Relaxed structures from a DFT study of a vacancy of Zn next to a vacancy of Zn in ZnS (F-43m)

They can include metastable forms and reference structures, such as a clean host or a free molecule. Learned potentials proposed many of the starting structures, and made any amorphous part.

A periodic cell (S128Zn126, charge -2), relaxed in r2SCAN:
254
Lattice="-10.7804 10.7804 10.7804 10.7804 -10.7804 10.7804 10.7804 10.7804 -10.7804" pbc="T T T"
Zn 10.771 8.088 -8.088
S 9.429 6.741 -6.734
S 9.421 12.125 -6.745
Zn 10.778 5.391 -5.386
Zn 8.056 8.099 -5.408
Zn 10.771 10.783 -5.398
Zn 8.06 13.47 -5.399
Zn 5.39 16.166 -5.39
S 9.423 9.433 -4.05
S 6.699 12.113 -4.08
S 4.055 4.034 -4.034
S 9.444 4.044 -4.033
S 14.826 4.046 -4.042
S 6.736 6.737 -4.043
S 12.13 6.742 -4.042
Zn 5.414 2.69 -2.687
Zn 16.142 2.676 -2.669
Zn 8.084 5.386 -2.696
Zn 13.475 5.383 -2.685
Zn 5.372 8.098 -2.721
Zn 10.774 8.087 -2.7
Zn 8.058 10.787 -2.722
Zn 5.382 13.471 -2.717
Zn 10.755 2.661 -2.641
S 6.73 9.433 -1.356
S 4.036 12.125 -1.357
S 9.418 12.124 -1.362
S 6.73 14.816 -1.36
S 4.053 1.344 -1.341
S 9.527 1.334 -1.257
S 20.209 1.35 -1.345
S 14.806 1.351 -1.335
S 1.351 4.039 -1.343
S 6.75 4.042 -1.335
S 12.138 4.047 -1.343
S 4.047 6.739 -1.349
S 9.434 6.74 -1.347
Zn 5.429 0.002 0.008
Zn 16.088 -0.044 0.05
Zn 21.551 -0.002 0.003
Zn 2.703 2.691 0.002
Zn 8.145 2.66 -0.023
Zn 18.842 2.686 0.01
Zn 5.397 5.389 -0.002
Zn 10.783 5.374 0.003
Zn 16.156 5.38 0
Zn 2.693 8.087 -0.008
Zn 8.081 8.087 -0.006
Zn 5.383 10.783 -0.008
Zn 2.693 13.473 -0.008
Zn 13.393 2.627 0.073
S 4.052 -1.347 1.347
S 20.203 -1.347 1.348
S 1.347 1.345 1.347
S 12.12 1.261 1.342
S 17.497 1.351 1.342
S 4.046 4.043 1.35
S 14.812 4.043 1.334
S 1.347 6.739 1.347
S 12.127 6.745 1.348
S -1.347 9.433 1.348
S 4.04 9.433 1.347
S 9.429 9.437 1.346
S 1.347 12.126 1.347
S 6.733 12.128 1.344
S 4.04 14.822 1.343
S 1.347 17.521 1.347
S 14.768 -1.319 1.378
S 6.757 1.351 1.353
S 9.442 4.045 1.361
S 6.741 6.74 1.351
S -1.346 14.822 1.352
Zn 8.167 -0.044 2.646
Zn 10.86 2.628 2.622
Zn 5.416 -2.694 2.694
Zn 10.792 -2.601 2.686
Zn 2.704 -0.002 2.692
Zn 18.826 0.002 2.687
Zn -0.009 2.691 2.693
Zn 5.413 2.686 2.685
Zn 16.11 2.659 2.719
Zn 2.697 5.389 2.696
Zn 8.097 5.381 2.696
Zn 13.472 5.373 2.692
Zn 0.001 8.087 2.703
Zn 5.389 8.085 2.698
Zn 10.781 8.087 2.695
Zn -2.689 10.783 2.703
Zn 2.692 10.778 2.703
Zn 8.081 10.784 2.696
Zn 0 13.473 2.702
Zn 5.387 13.477 2.697
Zn 2.697 16.172 2.696
S 4.046 -4.04 4.04
S 14.822 -4.044 4.044
S 17.49 -1.35 4.029
S 1.346 -1.347 4.04
S 6.748 -1.341 4.038
S 12.163 -1.32 3.993
S 4.046 1.35 4.039
S 14.729 1.334 3.953
S 9.448 1.352 4.03
S 1.343 4.039 4.038
S 6.74 4.045 4.046
S 12.116 4.047 4.038
S 17.505 4.042 4.03
S -1.353 6.739 4.044
S 4.04 6.739 4.045
S 9.429 6.75 4.047
S 6.733 9.439 4.045
S 4.039 12.131 4.045
S 1.349 14.826 4.045
S -4.036 9.433 4.051
S 1.346 9.433 4.05
S -1.342 12.125 4.052
S -4.036 14.816 4.055
Zn 13.41 -2.657 5.323
Zn 10.833 -0.046 5.312
Zn 16.067 0.029 5.29
Zn 13.5 2.661 5.336
Zn 5.392 -5.391 5.392
Zn 10.779 -5.378 5.383
Zn 16.159 -5.38 5.38
Zn 2.698 -2.695 5.388
Zn 8.105 -2.693 5.372
Zn 5.407 -0.003 5.378
Zn 2.698 2.695 5.386
Zn 8.112 2.677 5.365
Zn -0.003 5.389 5.394
Zn 5.393 5.389 5.392
Zn 10.78 5.382 5.38
Zn -2.678 8.098 5.416
Zn 2.694 8.086 5.413
Zn 8.078 8.089 5.397
Zn -5.363 10.787 5.418
Zn 0.007 10.782 5.426
Zn 5.377 10.778 5.406
Zn -2.688 13.471 5.412
Zn 2.684 13.468 5.411
Zn 8.078 13.476 5.397
S 9.434 -6.74 6.739
S 12.134 -4.053 6.74
S 6.742 -4.038 6.733
S 14.808 -1.351 6.714
S 4.045 -1.342 6.733
S 9.438 -1.341 6.73
S 1.343 1.347 6.732
S 6.743 1.351 6.733
S 12.122 1.352 6.722
S -1.361 4.034 6.729
S 4.041 4.04 6.737
S 9.429 4.046 6.737
S 14.811 4.044 6.729
S -4.042 6.737 6.738
S 1.341 6.726 6.734
S 6.732 6.742 6.743
S 12.124 6.741 6.736
S -6.729 9.433 6.745
S 4.037 9.439 6.746
S 9.43 9.439 6.742
S 6.731 12.132 6.743
S -1.334 9.429 6.762
S -4.004 12.112 6.776
S 1.352 12.132 6.754
Zn 13.467 0.001 8.049
Zn 10.777 -8.085 8.089
Zn 8.081 -5.392 8.084
Zn 13.478 -5.391 8.081
Zn 5.396 -2.692 8.079
Zn 10.78 -2.695 8.062
Zn 2.696 0.004 8.08
Zn 8.097 -0.003 8.07
Zn -0.005 2.701 8.082
Zn 5.396 2.696 8.079
Zn 10.79 2.687 8.065
Zn -2.685 5.4 8.096
Zn 2.696 5.402 8.092
Zn 8.082 5.39 8.083
Zn 13.477 5.391 8.08
Zn -5.362 8.099 8.103
Zn 5.37 8.087 8.104
Zn 10.776 8.086 8.087
Zn -8.077 10.783 8.093
Zn 8.068 10.778 8.097
Zn 0.065 8.122 8.151
Zn 2.641 10.734 8.163
Zn -2.592 10.809 8.186
S 6.734 -6.735 9.429
S 4.046 -4.031 9.429
S 9.434 -4.042 9.43
S 1.345 -1.343 9.429
S 6.741 -1.342 9.431
S 12.128 -1.348 9.425
S 4.043 1.349 9.432
S 9.435 1.35 9.43
S 1.341 4.039 9.431
S 6.737 4.042 9.435
S 12.125 4.045 9.431
S -6.735 6.741 9.429
S -1.348 6.736 9.431
S 4.033 6.733 9.439
S 9.428 6.741 9.436
S -9.433 9.434 9.435
S -4.016 9.43 9.447
S 6.727 9.44 9.437
S 1.311 9.459 9.482
Zn 10.778 -5.391 10.779
Zn 2.694 -2.694 10.781
Zn 8.085 -2.696 10.777
Zn -0.007 0.007 10.774
Zn 5.394 0.004 10.779
Zn 10.782 -0.003 10.772
Zn -2.697 2.701 10.776
Zn 2.695 2.706 10.78
Zn 8.088 2.696 10.778
Zn -5.383 5.392 10.779
Zn 0.01 5.421 10.791
Zn 5.38 5.404 10.779
Zn 10.778 5.391 10.779
Zn -8.077 8.088 10.783
Zn -2.622 8.125 10.842
Zn 8.059 8.087 10.781
Zn 2.682 8.179 10.789
S 9.428 -6.737 12.125
S 6.733 -4.041 12.124
S 4.045 -1.343 12.13
S 1.347 1.347 12.128
S 6.742 1.348 12.132
S -1.349 4.039 12.123
S 4.043 4.039 12.133
S -4.041 6.73 12.121
S 1.347 6.744 12.128
S 6.735 6.731 12.135
S -1.295 9.461 12.097
Zn 5.316 8.126 13.413
Zn 8.077 -5.392 13.477
Zn 5.393 -2.694 13.481
Zn 2.701 0.007 13.482
Zn -0.001 2.706 13.476
Zn 5.391 2.701 13.479
Zn -2.686 5.403 13.477
Zn 2.684 5.421 13.465
Zn 8.077 5.392 13.477
S 4.04 -4.041 14.822
S 1.349 -1.343 14.827
S -1.349 1.349 14.825
S 4.057 1.343 14.838
S -4.043 4.041 14.821
S 1.353 4.039 14.825
S -1.339 6.733 14.817
Zn 2.701 -2.694 16.175
Zn -0.002 0.004 16.175
Zn 2.699 2.701 16.173
S 1.351 1.347 17.523

A periodic cell (S128Zn126, charge -2), relaxed in HSE06:
254
Lattice="-10.8506 10.8506 10.8506 10.8506 -10.8506 10.8506 10.8506 10.8506 -10.8506" pbc="T T T"
Zn 10.836 8.136 -8.133
S 9.495 6.773 -6.761
S 9.481 12.207 -6.797
Zn 10.848 5.417 -5.4
Zn 8.111 8.157 -5.441
Zn 8.108 13.557 -5.44
S 14.929 4.083 -4.073
S 6.791 6.778 -4.059
S 12.206 6.827 -4.097
S 9.486 9.511 -4.081
S 6.761 12.199 -4.089
S 9.521 4.034 -4.007
S 4.097 4.062 -4.05
Zn 13.63 5.529 -2.767
Zn 5.436 2.719 -2.671
Zn 16.24 2.693 -2.681
Zn 8.147 5.434 -2.703
Zn 5.409 8.157 -2.739
Zn 10.848 8.171 -2.726
Zn 8.118 10.87 -2.732
Zn 5.41 13.557 -2.743
Zn 10.967 2.787 -2.604
S 1.364 4.072 -1.353
S 17.619 4.065 -1.352
S 12.267 4.271 -1.392
S 4.089 6.773 -1.355
S 9.483 6.83 -1.367
S 6.769 9.511 -1.364
S 4.053 12.207 -1.369
S 9.489 12.209 -1.361
S 6.768 14.906 -1.367
S 1.357 20.336 -1.358
S 4.073 1.35 -1.35
S 14.883 1.352 -1.348
S 6.843 4.035 -1.329
S 4.049 17.611 -1.348
S 10.07 1.554 -0.78
Zn 13.443 2.722 -0.086
Zn 5.452 0.032 0.02
Zn 2.713 2.717 0.004
Zn 18.961 2.696 0.013
Zn 5.45 5.417 -0.002
Zn 16.231 5.381 0.013
Zn 10.856 5.513 0.006
Zn 2.717 8.136 -0.014
Zn 8.124 8.171 -0.002
Zn 5.411 10.865 -0.01
Zn 2.703 13.555 -0.01
Zn 5.423 16.255 0.005
Zn 16.191 -0.061 0.063
Zn 8.246 2.787 0.117
S 11.56 1.471 0.71
S 1.357 1.352 1.347
S 17.613 1.354 1.348
S 14.855 4.008 1.331
S 4.087 -1.353 1.352
S 14.856 -1.321 1.384
S 6.828 1.368 1.356
S 4.083 4.067 1.353
S 9.458 4.271 1.417
S 1.362 6.783 1.355
S 6.753 6.827 1.356
S 12.226 6.831 1.375
S -1.359 9.485 1.358
S 4.052 9.511 1.355
S 9.493 9.512 1.361
S 1.346 12.203 1.358
S 6.772 12.21 1.357
S -1.354 14.922 1.364
S 4.051 14.907 1.361
S 1.354 17.634 1.362
Zn 10.764 2.722 2.593
Zn 10.862 -2.616 2.71
Zn 8.209 -0.089 2.67
Zn 2.725 0.005 2.702
Zn 18.944 -0.006 2.706
Zn -0.011 2.705 2.703
Zn 5.458 2.708 2.702
Zn 2.721 5.424 2.709
Zn 13.546 5.386 2.696
Zn 0.009 8.14 2.717
Zn 5.4 8.167 2.722
Zn 10.852 8.164 2.727
Zn -2.709 10.844 2.713
Zn 2.701 10.856 2.726
Zn 8.133 10.865 2.719
Zn 0.003 13.568 2.714
Zn 5.415 13.561 2.722
Zn 2.709 16.275 2.721
Zn 16.203 2.637 2.755
Zn 8.083 5.529 2.78
S 12.235 -1.321 4.006
S 14.847 1.307 3.997
S 9.502 1.352 4.033
S 12.181 4.008 4.005
S 17.617 4.065 4.046
S -1.349 6.76 4.05
S 4.069 -4.066 4.066
S 14.924 -4.065 4.074
S 6.779 -1.361 4.077
S 17.612 -1.364 4.062
S 1.354 -1.34 4.052
S 4.082 1.359 4.057
S 1.36 4.057 4.052
S 6.777 4.083 4.079
S 4.065 6.784 4.07
S 9.502 6.829 4.106
S 14.908 6.764 4.058
S -4.064 9.483 4.076
S 1.352 9.498 4.088
S 6.779 9.507 4.075
S -1.35 12.201 4.074
S 4.057 12.21 4.083
S -4.05 14.913 4.098
S 1.352 14.918 4.084
S 6.778 14.91 4.07
Zn 13.491 -2.651 5.344
Zn 10.913 -0.061 5.341
Zn 16.191 0.046 5.341
Zn 5.437 -5.422 5.421
Zn 10.848 -5.411 5.426
Zn 16.267 -5.399 5.417
Zn 2.721 -2.684 5.401
Zn 8.164 -2.72 5.408
Zn -0.011 0.014 5.412
Zn 5.443 0 5.416
Zn 13.605 2.637 5.353
Zn 2.722 2.71 5.415
Zn 8.169 2.693 5.39
Zn 0.004 5.404 5.424
Zn 5.42 5.429 5.438
Zn 10.864 5.381 5.381
Zn 16.268 5.399 5.418
Zn -2.698 8.095 5.406
Zn 13.564 8.123 5.419
Zn 5.416 10.851 5.444
Zn -2.671 13.57 5.436
Zn 8.13 13.566 5.442
Zn 2.713 8.132 5.452
Zn 8.131 8.163 5.456
Zn 0.019 10.882 5.453
Zn 2.701 13.559 5.458
S 9.493 -6.785 6.793
S 6.786 -4.065 6.782
S 12.217 -4.077 6.784
S 14.912 -1.364 6.762
S 4.074 -1.344 6.779
S 9.495 -1.349 6.773
S 1.357 1.36 6.773
S 6.794 1.362 6.772
S 12.198 1.354 6.763
S -1.367 4.055 6.768
S 4.07 4.059 6.779
S 9.498 4.065 6.769
S 14.896 4.065 6.767
S 1.355 6.75 6.767
S -4.074 6.771 6.778
S 6.781 6.786 6.787
S 12.2 6.765 6.762
S -1.311 9.441 6.769
S -6.775 9.483 6.787
S 4.076 9.489 6.779
S 9.499 9.514 6.798
S -4.044 12.199 6.807
S 1.355 12.219 6.828
S 6.771 12.213 6.795
Zn -2.949 10.509 7.903
Zn 10.846 -8.135 8.149
Zn 8.127 -5.431 8.144
Zn 13.567 -5.415 8.131
Zn 5.455 -2.687 8.131
Zn 10.849 -2.714 8.109
Zn 2.719 0.014 8.133
Zn 8.159 0.001 8.12
Zn 13.556 -0.006 8.094
Zn 0 2.72 8.136
Zn 5.441 2.715 8.13
Zn 10.863 2.696 8.111
Zn -2.706 5.415 8.146
Zn 2.724 5.43 8.149
Zn 8.143 5.42 8.127
Zn 13.553 5.406 8.124
Zn 10.849 8.124 8.129
Zn -8.138 10.844 8.142
Zn -5.445 8.095 8.153
Zn 0.098 8.122 8.233
Zn 5.408 8.13 8.165
Zn 2.669 10.761 8.209
Zn 8.119 10.852 8.159
S 9.494 -9.493 9.502
S 9.492 -4.069 9.492
S 4.105 -4.022 9.503
S 12.208 -1.363 9.486
S 1.36 -1.339 9.494
S 6.797 -1.337 9.5
S 4.077 1.363 9.494
S 9.501 1.358 9.494
S 1.356 4.062 9.494
S 6.792 4.065 9.494
S 12.195 4.066 9.494
S -1.36 6.755 9.491
S 4.068 6.764 9.498
S 9.492 6.782 9.493
S -4.082 9.441 9.54
S 1.329 9.495 9.524
S 6.773 9.501 9.495
Zn 10.848 -5.423 10.847
Zn 8.129 -2.726 10.849
Zn 10.852 -0.012 10.839
Zn 8.149 2.716 10.846
Zn 5.425 5.44 10.848
Zn 10.847 5.428 10.848
Zn 8.108 8.137 10.85
Zn 2.726 -2.687 10.852
Zn 0 0.017 10.851
Zn 5.436 0.014 10.851
Zn -2.715 2.72 10.851
Zn 2.722 2.73 10.855
Zn 0.021 5.448 10.872
Zn -8.134 8.14 10.86
Zn -2.618 8.122 10.949
Zn 2.709 8.235 10.862
Zn 10.838 10.839 10.852
S 9.493 -6.784 12.195
S 6.762 -4.085 12.2
S 4.083 -1.337 12.218
S 1.362 1.364 12.213
S 6.793 1.362 12.217
S -1.357 4.062 12.207
S 4.079 4.069 12.218
S -4.084 6.75 12.207
S 1.357 6.785 12.208
S 6.784 6.774 12.218
S -1.327 9.495 12.18
S 9.486 9.488 12.208
Zn 5.343 8.2 13.491
Zn 8.123 -5.445 13.554
Zn 5.419 -2.728 13.564
Zn 2.718 0.015 13.569
Zn 0.004 2.73 13.573
Zn 5.438 2.731 13.569
Zn -2.702 5.43 13.575
Zn 8.131 5.436 13.567
Zn 2.706 5.468 13.557
Zn -5.399 8.132 13.564
S 1.367 -1.337 14.934
S -1.357 1.363 14.928
S 4.081 1.366 14.933
S 1.367 4.069 14.93
S -1.353 6.764 14.92
Zn 0 0.014 16.287
Zn 5.416 -0.006 16.267
Zn 2.718 2.731 16.289
S 1.366 1.362 17.645

A periodic cell (S128Zn126, charge -3, net moment 1 μB), relaxed in HSE06:
254
Lattice="-10.8506 10.8506 10.8506 10.8506 -10.8506 10.8506 10.8506 10.8506 -10.8506" pbc="T T T"
Zn 10.84 8.141 -8.141
S 9.492 6.786 -6.781
S 9.486 12.204 -6.785
Zn 10.843 5.424 -5.423
Zn 16.276 5.422 -5.422
Zn 8.109 8.154 -5.443
Zn 10.84 10.853 -5.429
Zn 8.118 13.562 -5.424
Zn 5.43 16.266 -5.42
S 4.075 4.067 -4.067
S 9.499 4.074 -4.071
S 14.921 4.068 -4.069
S 6.78 6.783 -4.07
S 12.209 6.782 -4.068
S 9.49 9.492 -4.071
S 6.765 12.195 -4.085
Zn 5.444 2.712 -2.714
Zn 10.798 2.66 -2.662
Zn 16.252 2.69 -2.689
Zn 8.132 5.415 -2.718
Zn 13.555 5.408 -2.702
Zn 10.843 8.133 -2.715
Zn 5.407 8.154 -2.742
Zn 8.121 10.858 -2.73
Zn 5.426 13.562 -2.732
Zn 2.719 16.274 -2.716
S 4.076 1.354 -1.353
S 14.915 1.354 -1.352
S 1.36 4.065 -1.352
S 6.779 4.074 -1.351
S 12.208 4.064 -1.359
S 4.07 6.786 -1.358
S 9.494 6.777 -1.356
S 6.779 9.492 -1.36
S 12.204 9.494 -1.356
S 4.065 12.204 -1.364
S 9.489 12.205 -1.361
S 6.779 14.917 -1.363
S 9.564 1.334 -1.286
Zn 8.188 2.66 -0.052
Zn 5.465 -0.001 0.003
Zn 21.692 -0.003 0.002
Zn 2.721 2.708 0
Zn 13.522 2.671 0.042
Zn 18.966 2.699 0.013
Zn 5.427 5.424 -0.007
Zn 10.851 5.397 0.001
Zn 16.265 5.408 0.007
Zn 2.709 8.141 -0.01
Zn 8.135 8.133 -0.007
Zn 13.561 8.13 0.002
Zn 5.421 10.853 -0.01
Zn 2.712 13.558 -0.009
S 9.534 -1.325 1.334
S 4.075 -1.356 1.357
S 20.337 -1.356 1.355
S 14.879 -1.326 1.379
S 12.208 1.311 1.358
S 1.356 1.353 1.356
S 6.793 1.359 1.361
S 17.62 1.359 1.352
S 4.069 4.07 1.359
S 9.491 4.064 1.358
S 14.922 4.065 1.355
S 1.356 6.784 1.356
S 6.782 6.782 1.358
S 12.206 6.779 1.356
S -1.356 9.495 1.357
S 4.068 9.495 1.355
S 9.494 9.494 1.354
S 1.356 12.204 1.356
S 6.78 12.207 1.352
S -1.353 14.916 1.361
S 4.064 14.916 1.352
S 1.356 17.634 1.356
Zn 5.45 -2.712 2.714
Zn 10.855 -2.598 2.707
Zn 8.209 -0.059 2.662
Zn 2.721 -0.003 2.711
Zn 18.948 -0.001 2.709
Zn -0.009 2.708 2.713
Zn 5.447 2.699 2.699
Zn 10.892 2.671 2.671
Zn -2.716 5.424 2.719
Zn 2.713 5.424 2.714
Zn 8.148 5.408 2.705
Zn 13.562 5.397 2.711
Zn 0.002 8.141 2.723
Zn 5.425 8.136 2.714
Zn 10.852 8.13 2.71
Zn 2.71 10.847 2.721
Zn -2.71 10.853 2.723
Zn 8.138 10.854 2.71
Zn 0 13.558 2.722
Zn 5.422 13.564 2.714
Zn 2.714 16.275 2.714
Zn 16.225 2.66 2.764
S 12.228 -1.326 4.029
S 14.848 1.334 3.998
S 4.069 -4.069 4.069
S 14.92 -4.06 4.069
S 1.355 -1.356 4.068
S 6.777 -1.353 4.077
S 17.613 -1.357 4.062
S 4.069 1.358 4.068
S 9.498 1.354 4.064
S 1.351 4.066 4.065
S 6.781 4.068 4.071
S 12.205 4.064 4.072
S -1.358 6.786 4.07
S 4.068 6.782 4.069
S 9.493 6.782 4.069
S 14.918 6.778 4.068
S -4.067 9.492 4.073
S 1.357 9.495 4.076
S 6.785 9.497 4.065
S -1.354 12.204 4.077
S 4.068 12.208 4.069
S -4.067 14.917 4.075
S 1.358 14.92 4.07
S 6.778 14.916 4.067
Zn 16.186 0.051 5.336
Zn 10.846 -5.406 5.418
Zn 16.259 -5.404 5.409
Zn 2.713 -2.715 5.426
Zn 8.155 -2.715 5.408
Zn 13.491 -2.656 5.352
Zn 10.901 -0.059 5.353
Zn 5.435 -0.005 5.42
Zn 2.714 2.713 5.422
Zn 8.161 2.69 5.402
Zn 13.614 2.66 5.374
Zn 0 5.43 5.433
Zn 5.428 5.422 5.426
Zn 10.858 5.408 5.414
Zn 8.136 8.134 5.426
Zn 5.419 10.845 5.436
Zn -5.409 10.858 5.442
Zn 2.699 13.55 5.448
Zn -2.714 13.562 5.444
Zn 2.713 8.138 5.45
Zn -2.695 8.154 5.454
Zn 0.003 10.85 5.466
S 9.496 -6.785 6.784
S 6.78 -4.069 6.782
S 12.211 -4.077 6.787
S 4.065 -1.354 6.785
S 9.485 -1.353 6.785
S 14.912 -1.357 6.762
S 1.351 1.357 6.781
S 6.78 1.359 6.782
S 12.202 1.359 6.77
S -1.363 4.067 6.779
S 4.066 4.065 6.779
S 9.491 4.068 6.781
S 14.914 4.074 6.784
S -4.069 6.783 6.782
S 1.351 6.773 6.776
S 6.782 6.782 6.781
S 12.204 6.782 6.781
S -6.778 9.492 6.784
S -1.351 9.493 6.801
S 4.077 9.497 6.778
S 9.497 9.497 6.778
S -4.054 12.195 6.797
S 1.36 12.209 6.794
S 6.782 12.21 6.781
Zn 10.848 -8.138 8.141
Zn 8.134 -5.429 8.138
Zn 13.562 -5.421 8.13
Zn 5.426 -2.717 8.137
Zn 10.849 -2.712 8.113
Zn 2.71 0.003 8.139
Zn 8.143 -0.005 8.127
Zn 13.559 -0.001 8.098
Zn -0.002 2.726 8.141
Zn 5.428 2.716 8.134
Zn 10.863 2.699 8.116
Zn 2.716 5.445 8.145
Zn 8.137 5.422 8.134
Zn 10.849 8.136 8.138
Zn 8.127 10.845 8.144
Zn -8.128 10.853 8.141
Zn -2.697 5.446 8.154
Zn 5.407 8.135 8.155
Zn -5.397 8.154 8.156
Zn 0.071 8.195 8.211
Zn 2.661 10.791 8.21
Zn -2.624 10.902 8.227
S 9.493 -9.493 9.495
S 6.781 -6.782 9.492
S 4.069 -4.068 9.494
S 9.494 -4.069 9.494
S 6.778 -1.354 9.498
S 12.205 -1.356 9.487
S 4.066 1.36 9.497
S 9.494 1.358 9.494
S 1.351 4.073 9.494
S 6.784 4.065 9.496
S 12.204 4.07 9.493
S -6.781 6.786 9.493
S -1.357 6.791 9.494
S 4.068 6.772 9.494
S 9.494 6.782 9.495
S -9.494 9.495 9.495
S -4.05 9.493 9.501
S 1.334 9.525 9.534
S 6.785 9.497 9.486
Zn 10.848 -5.427 10.849
Zn 8.137 -2.715 10.85
Zn -0.003 0.006 10.848
Zn 10.852 -0.003 10.842
Zn -2.71 2.726 10.849
Zn 8.14 2.713 10.849
Zn 5.417 5.445 10.847
Zn 10.849 5.424 10.849
Zn 8.112 8.138 10.849
Zn 5.424 0.003 10.853
Zn 2.711 2.733 10.852
Zn -5.418 5.43 10.852
Zn 0.012 5.477 10.864
Zn -8.128 8.141 10.853
Zn -2.64 8.195 10.922
Zn 2.707 8.253 10.856
Zn 5.353 10.791 10.901
S 9.493 -6.781 12.204
S 6.78 -4.069 12.205
S 4.068 -1.357 12.209
S 1.356 1.359 12.207
S 6.782 1.357 12.211
S -1.357 4.073 12.202
S 4.068 4.073 12.211
S -4.075 6.773 12.202
S 1.356 6.801 12.207
S 6.787 6.773 12.212
Zn 5.352 8.195 13.491
Zn 5.427 -2.717 13.57
Zn 2.714 0.006 13.565
Zn 0.001 2.733 13.562
Zn 5.421 2.726 13.565
Zn -2.706 5.445 13.567
Zn 8.129 5.43 13.562
Zn 2.699 5.477 13.55
S 6.783 -6.776 14.914
S 1.358 -1.357 14.919
S -1.355 1.359 14.917
S 4.073 1.355 14.924
S 1.36 4.073 14.919
S -1.357 6.772 14.92
Zn 2.719 -2.718 16.278
Zn 0.002 0.003 16.275
Zn -2.717 2.716 16.28
Zn 2.713 2.726 16.272
S 1.36 1.357 17.633
